Relaxed point defects in Ba4In2Te2Se5 (P4/mbm)

Each is one defect in a periodic cell, named by the atoms that it adds and removes. Nearby atoms may have rearranged, and its site needn't be the most stable one. Unless it was free, the lattice is the bulk crystal's, which may come from another functional.

Na in place of one In atom (Ba16In7NaSe20Te8), relaxed in r2SCAN+rVV10:
52
Lattice="-8.6053 -8.6053 0 8.6053 -8.6053 0 0 -8.6053 11.3377" pbc="T T T"
Ba 1.284 -11.618 0.047
Ba -1.312 -14.228 0.085
Ba -2.925 -10.003 0.137
Ba -5.698 -7.226 0.143
Se 7.215 -11.563 2.229
Se 2.942 -9.994 2.18
Se -2.929 -7.238 2.242
Se 1.351 -5.679 2.233
Se -2.911 -15.844 2.289
Se 1.342 -14.331 2.298
Se -1.415 -11.556 2.274
Se -5.688 -10.005 2.26
Ba 0.033 -17.21 3.23
Ba -4.274 -12.891 3.228
Ba 4.223 -12.942 3.248
Ba -0.02 -8.702 3.236
In -4.305 -8.624 3.906
In 4.286 -8.637 3.869
In -0.045 -4.345 3.898
Na 0.118 -12.776 4.05
Te 5.871 -10.205 5.619
Te 2.709 -7.029 5.592
Te 2.743 -15.645 5.66
Te -7.077 -11.377 5.653
Te -2.745 -10.175 5.677
Te -1.59 -5.902 5.664
Te 1.715 -11.17 5.883
Te -1.701 -14.649 6.031
In -4.357 -17.247 7.281
In -0.041 -21.561 7.433
In 4.343 -17.156 7.436
In 0.114 -12.802 7.411
Ba 0.172 -17.331 8.012
Ba -4.437 -12.716 8.004
Ba 4.302 -12.856 8.086
Ba 0.038 -8.598 8.086
Se -2.6 -15.472 8.332
Se -1.363 -20.127 9.079
Se 5.711 -15.797 9.103
Se -7.211 -14.274 9.085
Se 1.367 -14.285 9.077
Se -1.387 -11.558 9.067
Se 2.983 -18.516 9.156
Se -5.419 -18.316 9.291
Se -0.048 -17.183 11.247
Se -4.284 -12.965 11.243
Ba 5.646 -18.545 11.329
Ba 2.967 -15.874 11.332
Ba -1.315 -14.218 11.313
Se 4.278 -12.924 11.32
Ba 1.344 -11.569 11.313
Se -0.011 -8.636 11.318

Na in place of one In atom (Ba16In7NaSe20Te8, charge +2), loosely relaxed in r2SCAN+rVV10:
52
Lattice="-8.6053 -8.6053 0 8.6053 -8.6053 0 0 -8.6053 11.3377" pbc="T T T"
Se 8.58 -8.651 0.04
Ba 2.998 -7.328 0.019
Se 4.306 -4.339 0.032
Ba -2.903 -10.085 0.207
Ba -5.837 -7.178 0.308
Se -1.011 -12.083 2.095
Se -2.931 -15.873 2.247
Se 7.187 -11.591 2.217
Se 2.894 -10.019 2.189
Se -2.958 -7.256 2.225
Se 1.332 -5.658 2.19
Se -5.713 -10.036 2.262
Se 0.685 -13.774 2.5
Ba 0.071 -8.522 3.236
Ba -0.114 -17.327 3.291
Ba -4.383 -13.027 3.262
Ba 4.257 -12.846 3.317
In 4.282 -8.665 3.849
In -4.321 -8.647 3.872
In -0.056 -4.345 3.901
Na -0.439 -12.157 4.641
Te 2.687 -15.64 5.552
Te -2.748 -10.236 5.584
Te 5.871 -10.224 5.62
Te 2.729 -7.048 5.601
Te -1.585 -5.922 5.646
Te -7.079 -11.4 5.653
Te -1.541 -14.728 6.005
Te 1.873 -11.207 6.025
In -4.318 -17.25 7.298
In 4.296 -17.177 7.313
In -0.036 -21.59 7.427
In 0.242 -12.889 7.509
Ba 0.171 -17.361 8.023
Ba -4.44 -12.778 7.999
Ba 4.333 -12.879 8.113
Ba 0.11 -8.644 8.096
Se -2.557 -15.459 8.273
Se 5.706 -15.883 8.959
Se -1.363 -11.602 9.035
Se -1.37 -20.139 9.064
Se 3.021 -18.53 9.065
Se -7.21 -14.307 9.095
Se 1.429 -14.374 9.157
Se -5.307 -18.152 9.432
Ba -1.394 -22.962 11.185
Ba 1.349 -20.176 11.207
Ba 5.638 -18.598 11.287
Se -0.064 -17.237 11.306
Ba -1.343 -14.255 11.283
Se -4.331 -13.005 11.298
Ba 1.358 -11.583 11.29

Na in place of one In atom (Ba16In7NaSe20Te8, charge +4), relaxed in r2SCAN+rVV10:
52
Lattice="-8.6053 -8.6053 0 8.6053 -8.6053 0 0 -8.6053 11.3377" pbc="T T T"
Se 8.574 -8.622 0.014
Se 4.283 -4.318 0.018
Ba 1.244 -3.052 0.005
Ba 5.573 -9.944 0.094
Ba 2.98 -7.328 0.108
Ba -1.423 -5.733 0.14
Se 3.995 -13.095 0.394
Se -0.164 -8.916 0.381
Se 2.132 -13.825 1.797
Se -0.91 -10.77 1.779
Se -2.907 -15.824 2.204
Se 7.24 -11.559 2.239
Se -5.716 -10.013 2.216
Se 1.343 -5.657 2.243
Se -2.929 -7.262 2.333
Se 2.853 -10.07 2.403
Ba -0.012 -17.25 3.273
Ba -4.332 -12.923 3.278
Ba 4.595 -12.885 3.628
Na 0.714 -12.191 3.62
Ba 0.038 -8.324 3.628
In -4.345 -8.647 3.899
In 4.324 -8.594 3.855
In 0.016 -4.279 3.942
Te -1.268 -14.199 5.268
Te -5.819 -15.578 5.628
Te 2.695 -15.624 5.627
Te -2.725 -10.219 5.628
Te -2.684 -18.733 5.651
Te 7.052 -14.463 5.745
Te -7.03 -11.329 5.66
Te 1.656 -11.26 6.489
In 4.301 -17.203 7.342
In -4.226 -17.116 7.288
In 0.024 -21.492 7.433
In -0.234 -13.169 7.593
Ba -0.051 -17.267 7.855
Ba -4.365 -12.949 7.863
Ba 4.312 -13.157 8.14
Ba -0.264 -8.587 8.138
Se 2.715 -10.154 8.594
Se -1.437 -20.143 9.039
Se 2.924 -18.567 9.003
Se -7.228 -14.347 9.04
Se -3.026 -15.897 9.152
Se 5.576 -15.934 9.19
Se 1.154 -14.562 9.279
Se -1.63 -11.772 9.267
Ba 1.338 -20.187 10.97
Ba -3.181 -18.592 11.234
Ba -5.707 -16.093 11.236
Ba -1.324 -22.817 11.271

Na in place of one In atom (Ba16In7NaSe20Te8, charge -1, atomic moments summing to 0.6 μB), relaxed in r2SCAN+rVV10:
52
Lattice="-8.6053 -8.6053 0 8.6053 -8.6053 0 0 -8.6053 11.3377" pbc="T T T"
Ba -1.306 -14.203 0.021
Ba 1.3 -11.585 0.033
Ba -2.945 -9.92 0.017
Ba -5.611 -7.254 0.009
Ba -1.303 -5.622 0.015
Ba 1.334 -2.976 0.012
Se -2.915 -15.86 2.224
Se 1.435 -14.263 2.164
Se -1.385 -11.495 2.165
Se 2.969 -9.969 2.209
Se 7.236 -11.507 2.254
Se -5.669 -9.985 2.257
Se -2.902 -7.218 2.264
Se 1.4 -5.668 2.257
Ba 0.057 -17.108 3.23
Ba -4.179 -12.879 3.222
Ba 4.238 -12.905 3.281
Ba 0.013 -8.71 3.254
In -4.287 -8.611 3.9
In 4.323 -8.611 3.902
In 0.012 -4.291 3.899
Na 0.034 -12.862 3.969
Te -5.847 -15.633 5.642
Te 2.751 -15.629 5.647
Te -1.55 -5.871 5.648
Te 1.559 -19.937 5.671
Te -2.729 -10.176 5.663
Te 5.859 -10.172 5.681
Te -1.631 -14.598 5.799
Te 1.652 -11.224 5.818
In 0.016 -12.908 7.325
In -0.008 -21.523 7.418
In -4.332 -17.212 7.426
In 4.314 -17.187 7.421
Ba -4.312 -12.894 8.028
Ba 0 -17.2 8.054
Ba 4.243 -12.848 8.066
Ba 0.036 -8.648 8.063
Se -1.379 -20.139 9.067
Se 2.939 -18.563 9.085
Se -2.931 -15.783 9.054
Se 5.696 -15.815 9.072
Se -7.224 -14.284 9.073
Se 1.351 -14.272 9.079
Se -1.387 -11.595 9.077
Se -5.611 -18.49 9.226
Ba 5.651 -18.526 11.313
Se 0.025 -17.18 11.309
Ba 2.986 -15.865 11.313
Se -4.289 -12.892 11.319
Se 4.29 -12.909 11.311
Se 0.003 -8.611 11.313

Na in place of one In atom (Ba16In7NaSe20Te8, charge +1, atomic moments summing to 0.6 μB), loosely relaxed in r2SCAN+rVV10:
52
Lattice="-8.6053 -8.6053 0 8.6053 -8.6053 0 0 -8.6053 11.3377" pbc="T T T"
Ba -1.361 -14.27 0.019
Ba 5.621 -9.949 0.002
Ba 2.952 -7.292 0.001
Se 4.27 -4.329 0.013
Se -0.014 -0.03 0.009
Ba -5.714 -7.23 0.149
Ba -2.922 -10.04 0.165
Se 1.168 -14.221 2.221
Se 7.211 -11.569 2.231
Se 2.923 -10.016 2.183
Se -2.941 -7.262 2.241
Se 1.336 -5.688 2.231
Se -2.918 -15.856 2.284
Se -1.295 -11.72 2.263
Se -5.687 -10.011 2.263
Ba -0.015 -17.259 3.266
Ba -4.329 -12.95 3.266
Ba 4.246 -12.924 3.255
Ba 0.013 -8.681 3.259
In 4.274 -8.655 3.864
In -4.318 -8.625 3.919
In -0.049 -4.352 3.907
Na 0.133 -12.815 4.222
Te 2.705 -15.64 5.644
Te 5.863 -10.211 5.62
Te 2.697 -7.048 5.591
Te -7.084 -11.381 5.658
Te -2.739 -10.198 5.653
Te -1.6 -5.911 5.661
Te 1.734 -11.164 5.945
Te -1.725 -14.644 6.065
In -4.362 -17.255 7.288
In -0.053 -21.57 7.432
In 4.329 -17.169 7.403
In 0.108 -12.799 7.464
Ba 0.154 -17.341 8.02
Ba -4.451 -12.732 8.018
Ba 4.3 -12.867 8.094
Ba 0.024 -8.587 8.087
Se -2.612 -15.485 8.352
Se -1.38 -20.137 9.081
Se 2.981 -18.512 9.129
Se 5.679 -15.811 9.073
Se -7.225 -14.288 9.085
Se 1.361 -14.297 9.106
Se -1.4 -11.542 9.093
Se -5.394 -18.297 9.335
Ba 1.304 -20.211 11.315
Se -0.066 -17.206 11.273
Ba -1.325 -14.231 11.32
Se -4.298 -12.979 11.267
Ba 1.337 -11.574 11.321

Na in place of one In atom (Ba16In7NaSe20Te8, charge +3, atomic moments summing to 0.6 μB), loosely relaxed in r2SCAN+rVV10:
52
Lattice="-8.6053 -8.6053 0 8.6053 -8.6053 0 0 -8.6053 11.3377" pbc="T T T"
Se 4.304 -4.34 0.049
Ba 1.262 -3.04 0.008
Ba 5.581 -9.938 0.063
Se 8.554 -8.604 0.05
Ba 2.983 -7.317 0.075
Ba -1.42 -5.722 0.128
Se 3.984 -13.102 0.404
Se -0.173 -8.914 0.391
Se 2.108 -13.833 1.788
Se -0.924 -10.778 1.774
Se -2.925 -15.837 2.197
Se 7.218 -11.567 2.234
Se -5.715 -10.017 2.227
Se 1.336 -5.673 2.242
Se 2.874 -10.049 2.354
Se -2.912 -7.245 2.351
Ba -0.037 -17.272 3.288
Ba -4.35 -12.953 3.29
Ba 4.542 -12.85 3.644
Ba 0.075 -8.372 3.648
Na 0.562 -12.337 3.66
In -4.335 -8.649 3.888
In 4.318 -8.604 3.873
In -0.012 -4.301 3.935
Te -1.389 -14.334 5.37
Te 2.697 -15.628 5.614
Te -7.047 -11.339 5.647
Te -2.729 -10.228 5.623
Te -2.709 -18.733 5.684
Te -5.825 -15.611 5.662
Te 7.047 -14.477 5.749
Te 1.672 -11.238 6.247
In 4.317 -17.191 7.336
In 0.017 -21.501 7.429
In -4.286 -17.177 7.391
In -0.132 -13.061 7.477
Ba -0.078 -17.205 7.835
Ba -4.307 -12.979 7.844
Ba 4.261 -13.068 8.146
Ba -0.171 -8.644 8.148
Se 2.819 -10.069 8.904
Se -1.419 -20.126 9.034
Se 2.929 -18.556 8.984
Se -7.213 -14.329 9.039
Se 5.614 -15.904 9.142
Se -2.977 -15.85 9.138
Se 1.174 -14.498 9.243
Se -1.575 -11.749 9.23
Ba 1.342 -20.173 10.971
Ba -1.323 -22.82 11.249
Ba -3.194 -18.586 11.204
Ba -5.698 -16.106 11.212

Na in place of one In atom (Ba32In15NaSe40Te16, charge -2), relaxed in r2SCAN+rVV10:
104
Lattice="8.6053 8.6053 -11.3377 8.6053 -8.6053 -11.3377 -8.6053 8.6053 -11.3377" pbc="T T T"
Te 10.172 5.869 -28.337
Te 5.853 7.019 -28.326
In 8.609 4.298 -26.587
In 4.29 8.592 -26.567
Ba 4.309 4.294 -25.943
Se 9.969 2.923 -24.919
Se 7.248 5.68 -24.926
Se 2.9 7.201 -24.925
Se 5.592 9.896 -24.792
Se 8.607 0 -22.665
Ba 2.975 1.332 -22.672
Ba 7.275 2.97 -22.673
Se 4.327 4.307 -22.707
Se 12.886 4.302 -22.703
Ba 9.937 5.64 -22.675
Ba 5.631 7.259 -22.658
Se 8.602 8.607 -22.67
Ba 2.956 9.933 -22.659
Se 4.304 12.904 -22.67
Ba 1.337 14.238 -22.673
Ba 11.584 1.345 -22.65
Ba 1.304 5.606 -22.619
Se 14.245 1.337 -20.453
Se 1.402 2.901 -20.518
Se -1.399 5.705 -20.518
Se 2.97 7.27 -20.456
Se 2.942 -1.385 -20.423
Se 11.525 -1.386 -20.394
Se 5.687 1.366 -20.423
Se 9.991 2.947 -20.408
Se 7.218 5.665 -20.408
Se 5.685 9.988 -20.401
Se 1.361 11.518 -20.408
Se -1.355 14.294 -20.408
Ba 8.603 0.01 -19.403
Ba 0.029 0.133 -19.42
Ba 4.171 4.278 -19.422
Ba -0.023 8.471 -19.421
Ba 8.608 8.598 -19.408
Ba 4.297 12.908 -19.408
In 4.295 0.01 -18.768
In 8.605 4.308 -18.753
In 0.004 12.906 -18.752
In 12.906 -0.005 -18.74
Na 0.006 4.306 -18.7
In 4.307 8.61 -18.739
Te 10.173 -2.743 -17.013
Te 5.864 -1.551 -17.006
Te 11.32 1.543 -16.989
Te 2.724 1.574 -17.022
Te 7.031 2.749 -17.003
Te 10.175 5.867 -17
Te -2.725 7.031 -17.019
Te 5.889 7.064 -16.983
Te 2.756 10.189 -16.984
Te -1.561 11.338 -17.001
Te -1.672 2.635 -16.865
Te 1.675 5.977 -16.858
In 0 4.304 -15.386
In 8.606 -4.304 -15.252
In 4.287 0.019 -15.256
In -4.286 8.591 -15.255
In 8.602 4.305 -15.25
In 4.315 8.62 -15.221
Ba 4.3 -4.297 -14.604
Ba 8.597 0.006 -14.605
Ba -0.065 0.066 -14.622
Ba -4.238 4.238 -14.622
Ba 4.234 4.372 -14.618
Ba 0.069 8.538 -14.618
Se 9.981 -5.679 -13.605
Se 7.233 -2.928 -13.604
Se 2.903 -1.357 -13.609
Se 5.657 1.409 -13.608
Se 9.982 2.941 -13.589
Se 1.342 2.958 -13.597
Se -1.343 5.647 -13.596
Se 7.228 5.666 -13.582
Se -5.658 7.204 -13.608
Se -2.896 9.962 -13.608
Se 5.709 10.013 -13.583
Se 3.016 7.317 -13.443
Se 8.61 0.023 -11.37
Ba 2.964 1.337 -11.371
Ba -2.965 7.266 -11.37
Se 8.605 8.582 -11.365
Ba 7.305 -5.604 -11.279
Ba 5.635 -1.328 -11.334
Ba -1.331 2.972 -11.342
Ba 7.273 2.971 -11.335
Se 4.303 4.304 -11.327
Ba 1.33 5.633 -11.336
Ba 5.648 7.28 -11.312
Se 2.92 -1.364 -9.085
Se 5.668 1.385 -9.085
Se 1.371 2.93 -9.09
Se -1.372 5.676 -9.089
Ba 4.438 -4.274 -8.082
Ba 4.313 4.299 -8.066
In 4.314 -0.01 -7.43
In -0.001 4.302 -7.428
Te 2.748 1.558 -5.669
Te -1.567 2.74 -5.674
Ba 0.006 -0.003 -3.266
